Relaxed structures: R-3m NiBr2(0001) on I-42m Cu2CdSiTe4(001)

10 cells of NiBr2(0001) on 3 of Cu2CdSiTe4(001), with [1-100] along [100]; the film is strained by +0.8% and −3.0% in the plane and +1.2% along its normal. The learned potential PET-MAD placed the film on the substrate, for up to three pairs of terminations. DFT then relaxed up to 6 Å on each side of the interface, with the rest of the substrate held and the rest of the film rigid, and the same atoms of each slab alone.

The interface (60 Br, 12 Cd, 24 Cu, 30 Ni, 12 Si and 48 Te atoms), relaxed in r2SCAN+rVV10:
186
Lattice="6.1193 0 0 0 18.3578 0 0 0 53.76" pbc="T T F"
Cu 3.054 0.032 7.085
Te 4.938 1.543 7.092
Te 1.202 4.6 7.089
Cu 3.054 6.152 7.085
Te 4.938 7.663 7.092
Te 1.202 10.719 7.089
Cu 3.054 12.271 7.085
Te 4.938 13.782 7.092
Te 1.202 16.838 7.089
Cd 3.054 3.055 8.629
Cd 3.054 9.174 8.629
Cd 3.054 15.294 8.629
Si 6.117 0.001 8.724
Si 6.117 6.121 8.724
Si 6.117 12.24 8.724
Te 1.423 1.406 10.298
Te 4.691 4.713 10.293
Te 1.423 7.525 10.298
Te 4.691 10.832 10.293
Te 1.423 13.644 10.298
Te 4.691 16.951 10.293
Cu 3.06 0 11.646
Cu 0 3.06 11.646
Cu 3.06 6.119 11.646
Cu 0 9.179 11.646
Cu 3.06 12.239 11.646
Cu 0 15.298 11.646
Te 4.465 1.655 13.002
Te 1.655 4.465 13.002
Te 4.465 7.774 13.002
Te 1.655 10.584 13.002
Te 4.465 13.893 13.002
Te 1.655 16.703 13.002
Cd 0 0 14.593
Si 3.06 3.06 14.593
Cd 0 6.119 14.593
Si 3.06 9.179 14.593
Cd 0 12.239 14.593
Si 3.06 15.298 14.593
Te 1.655 1.655 16.184
Te 4.465 4.465 16.184
Te 1.655 7.774 16.184
Te 4.465 10.584 16.184
Te 1.655 13.893 16.184
Te 4.465 16.703 16.184
Cu 3.06 0 17.54
Cu 0 3.06 17.54
Cu 3.06 6.119 17.54
Cu 0 9.179 17.54
Cu 3.06 12.239 17.54
Cu 0 15.298 17.54
Te 4.714 1.405 18.896
Te 1.405 4.714 18.896
Te 4.714 7.524 18.896
Te 1.405 10.834 18.896
Te 4.714 13.643 18.896
Te 1.405 16.953 18.896
Si 0 0 20.487
Cd 3.06 3.06 20.487
Si 0 6.119 20.487
Cd 3.06 9.179 20.487
Si 0 12.239 20.487
Cd 3.06 15.298 20.487
Te 1.405 1.405 22.078
Te 4.714 4.714 22.078
Te 1.405 7.524 22.078
Te 4.714 10.834 22.078
Te 1.405 13.643 22.078
Te 4.714 16.953 22.078
Cu 3.06 0 23.434
Cu 0 3.06 23.434
Cu 3.06 6.119 23.434
Cu 0 9.179 23.434
Cu 3.06 12.239 23.434
Cu 0 15.298 23.434
Te 4.488 1.649 24.785
Te 1.624 4.474 24.793
Te 4.502 7.757 24.787
Te 1.64 10.581 24.775
Te 4.486 13.887 24.769
Te 1.626 16.713 24.777
Si 3.053 3.055 26.35
Si 3.076 9.179 26.341
Si 3.053 15.293 26.329
Cd 0 12.237 26.426
Cd 0.003 6.12 26.489
Cd 6.117 18.353 26.458
Te 1.855 1.522 28
Te 4.246 4.578 28.011
Te 1.889 7.657 28.002
Te 4.284 10.713 27.979
Te 1.848 13.758 27.966
Te 4.253 16.816 27.977
Cu 6.113 3.053 28.131
Cu 0.012 9.167 28.155
Cu 6.114 15.291 28.205
Br 0.019 0.879 31.499
Br 3.086 2.719 31.517
Br 0.031 4.554 31.505
Br 3.086 6.386 31.515
Br 0.015 8.223 31.505
Br 3.073 10.054 31.52
Br 0.025 11.898 31.497
Br 3.093 13.733 31.523
Br 0.025 15.568 31.504
Br 3.074 17.41 31.521
Ni 2.067 0.885 32.949
Ni 5.13 2.717 32.946
Ni 2.068 8.222 32.949
Ni 5.127 10.062 32.944
Ni 2.07 11.895 32.949
Ni 5.127 17.407 32.947
Ni 2.073 4.553 32.951
Ni 5.129 6.387 32.951
Ni 5.132 13.73 32.952
Ni 2.07 15.569 32.952
Br 4.117 0.883 34.382
Br 1.055 2.718 34.381
Br 4.12 4.551 34.383
Br 1.057 6.388 34.382
Br 4.117 8.226 34.381
Br 1.054 10.06 34.379
Br 4.119 11.894 34.382
Br 1.059 13.732 34.382
Br 4.12 15.57 34.382
Br 1.054 17.405 34.381
Br 2.044 0.881 37.647
Br 5.104 2.717 37.647
Br 2.044 4.553 37.647
Br 5.104 6.389 37.647
Br 2.044 8.225 37.647
Br 5.104 10.06 37.647
Br 2.044 11.896 37.647
Br 5.104 13.732 37.647
Br 2.044 15.568 37.647
Br 5.104 17.404 37.647
Ni 4.084 0.881 39.083
Ni 1.024 2.717 39.083
Ni 4.084 4.553 39.083
Ni 1.024 6.389 39.083
Ni 4.084 8.225 39.083
Ni 1.024 10.06 39.083
Ni 4.084 11.896 39.083
Ni 1.024 13.732 39.083
Ni 4.084 15.568 39.083
Ni 1.024 17.404 39.083
Br 0.004 0.881 40.519
Br 3.064 2.717 40.519
Br 0.004 4.553 40.519
Br 3.064 6.389 40.519
Br 0.004 8.225 40.519
Br 3.064 10.06 40.519
Br 0.004 11.896 40.519
Br 3.064 13.732 40.519
Br 0.004 15.568 40.519
Br 3.064 17.404 40.519
Br 4.084 0.881 43.792
Br 1.024 2.717 43.792
Br 4.084 4.553 43.792
Br 1.024 6.389 43.792
Br 4.084 8.225 43.792
Br 1.024 10.06 43.792
Br 4.084 11.896 43.792
Br 1.024 13.732 43.792
Br 4.084 15.568 43.792
Br 1.024 17.404 43.792
Ni 0.004 0.881 45.228
Ni 3.064 2.717 45.228
Ni 0.004 4.553 45.228
Ni 3.064 6.389 45.228
Ni 0.004 8.225 45.228
Ni 3.064 10.06 45.228
Ni 0.004 11.896 45.228
Ni 3.064 13.732 45.228
Ni 0.004 15.568 45.228
Ni 3.064 17.404 45.228
Br 2.044 0.881 46.665
Br 5.104 2.717 46.665
Br 2.044 4.553 46.665
Br 5.104 6.389 46.665
Br 2.044 8.225 46.665
Br 5.104 10.06 46.665
Br 2.044 11.896 46.665
Br 5.104 13.732 46.665
Br 2.044 15.568 46.665
Br 5.104 17.404 46.665

The strained slab of R-3m NiBr2(0001) alone (60 Br and 30 Ni atoms), relaxed in r2SCAN+rVV10:
90
Lattice="6.1193 0 0 0 18.3578 0 0 0 28.8" pbc="T T F"
Br 0.03 0.881 6.818
Br 3.09 2.717 6.818
Br 0.03 4.553 6.818
Br 3.09 6.389 6.818
Br 0.03 8.225 6.818
Br 3.09 10.06 6.818
Br 0.03 11.896 6.818
Br 3.09 13.732 6.818
Br 0.03 15.568 6.818
Br 3.09 17.404 6.818
Ni 2.07 0.881 8.254
Ni 5.129 2.717 8.254
Ni 2.07 4.553 8.254
Ni 5.129 6.389 8.254
Ni 2.07 8.225 8.254
Ni 5.129 10.06 8.254
Ni 2.07 11.896 8.254
Ni 5.129 13.732 8.254
Ni 2.07 15.568 8.254
Ni 5.129 17.404 8.254
Br 4.109 0.881 9.691
Br 1.05 2.717 9.691
Br 4.109 4.553 9.691
Br 1.05 6.389 9.691
Br 4.109 8.225 9.691
Br 1.05 10.06 9.691
Br 4.109 11.896 9.691
Br 1.05 13.732 9.691
Br 4.109 15.568 9.691
Br 1.05 17.404 9.691
Br 2.07 0.881 12.964
Br 5.129 2.717 12.964
Br 2.07 4.553 12.964
Br 5.129 6.389 12.964
Br 2.07 8.225 12.964
Br 5.129 10.06 12.964
Br 2.07 11.896 12.964
Br 5.129 13.732 12.964
Br 2.07 15.568 12.964
Br 5.129 17.404 12.964
Ni 4.109 0.881 14.4
Ni 1.05 2.717 14.4
Ni 4.109 4.553 14.4
Ni 1.05 6.389 14.4
Ni 4.109 8.225 14.4
Ni 1.05 10.06 14.4
Ni 4.109 11.896 14.4
Ni 1.05 13.732 14.4
Ni 4.109 15.568 14.4
Ni 1.05 17.404 14.4
Br 0.03 0.881 15.836
Br 3.09 2.717 15.836
Br 0.03 4.553 15.836
Br 3.09 6.389 15.836
Br 0.03 8.225 15.836
Br 3.09 10.06 15.836
Br 0.03 11.896 15.836
Br 3.09 13.732 15.836
Br 0.03 15.568 15.836
Br 3.09 17.404 15.836
Br 4.109 0.881 19.109
Br 1.05 2.717 19.109
Br 4.109 4.553 19.109
Br 1.05 6.389 19.109
Br 4.109 8.225 19.109
Br 1.05 10.06 19.109
Br 4.109 11.896 19.109
Br 1.05 13.732 19.109
Br 4.109 15.568 19.109
Br 1.05 17.404 19.109
Ni 0.03 0.881 20.546
Ni 3.09 2.717 20.546
Ni 0.03 4.553 20.546
Ni 3.09 6.389 20.546
Ni 0.03 8.225 20.546
Ni 3.09 10.06 20.546
Ni 0.03 11.896 20.546
Ni 3.09 13.732 20.546
Ni 0.03 15.568 20.546
Ni 3.09 17.404 20.546
Br 2.07 0.881 21.982
Br 5.129 2.717 21.982
Br 2.07 4.553 21.982
Br 5.129 6.389 21.982
Br 2.07 8.225 21.982
Br 5.129 10.06 21.982
Br 2.07 11.896 21.982
Br 5.129 13.732 21.982
Br 2.07 15.568 21.982
Br 5.129 17.404 21.982
